Orthorhombic Li2ZnGeS4 from first principles

Li2ZnGeS4 was modelled from Li2ZnSiS4 (I-4; itself a constructed crystal) by replacing Si by Ge, then rearranging the Li and Zn atoms into a pattern of space group Aem2.

We optimised the atoms and lattice with plane-wave PBEsol in VASP, keeping the symmetry. We then ran G0W0@HSE06 (VASP) on the result.

Computing times, on virtual CPUs of a shared AMD EPYC server
Method | k-points | One run
PBEsol (VASP) | 4×4×3 | not given
r2SCAN (GPAW) | 4×4×3 | 10 min on 4 CPUs
TPSSh (VASP) | 2×2×2 | not given
HSE06 (VASP) | 2×2×2 | not given
G0W0@HSE06 (VASP) | 2×2×2 | not given
evGW@r2SCAN (VASP) | 2×2×2 | not given
One run is the wall time to compute the 16-atom cell from scratch, at fixed geometry with those k-points, plus any analysis of its bands, orbitals and charges, which differs between methods.

The G0W0@HSE06 gap is rough, as its basis and k-mesh aren't fully converged. The formation energy's elemental references include the S8 molecule.

Band gap (eV): PBEsol gives 2.65, G0W0@HSE06 gives 4.83
Formation energy (eV/atom): PBEsol gives −0.899
Volume per atom (Å³): PBEsol gives 19.68

In PBEsol the gap is direct in this ordered cell; the valence edge is mainly S p; the conduction edge is mainly S p and Ge s. evGW@r2SCAN tends to overestimate gaps. The self-consistent evGW@r2SCAN in the program VASP gives a band gap of 5.07 eV.

At 0 K, the machine-learned potential SevenNet-l3i5+D3(BJ) finds no imaginary vibration in a supercell of 64 atoms. In PBEsol another ordering, of space group C2, lies 9 meV/atom lower.

The crystal is orthorhombic (Aem2). Its primitive cell in POSCAR format:
Li2ZnGeS4
1.0
2.7402 2.7407 5.1504
-2.7402 -2.7407 5.1504
5.5764 -5.5755 0
Li Zn Ge S
4 2 2 8
Direct
0.9978 0.9978 0
0.0019 0.5019 0.7658
0.5019 0.0019 0.2342
0.4978 0.4978 0
0.5043 0.5043 0.5
0.0043 0.0043 0.5
0.4997 0.9997 0.7453
0.9997 0.4997 0.2547
0.1401 0.1106 0.7443
0.6401 0.6106 0.2557
0.6244 0.1244 0.507
0.1208 0.6208 0.029
0.6106 0.6401 0.7443
0.1106 0.1401 0.2557
0.6208 0.1208 0.971
0.1244 0.6244 0.493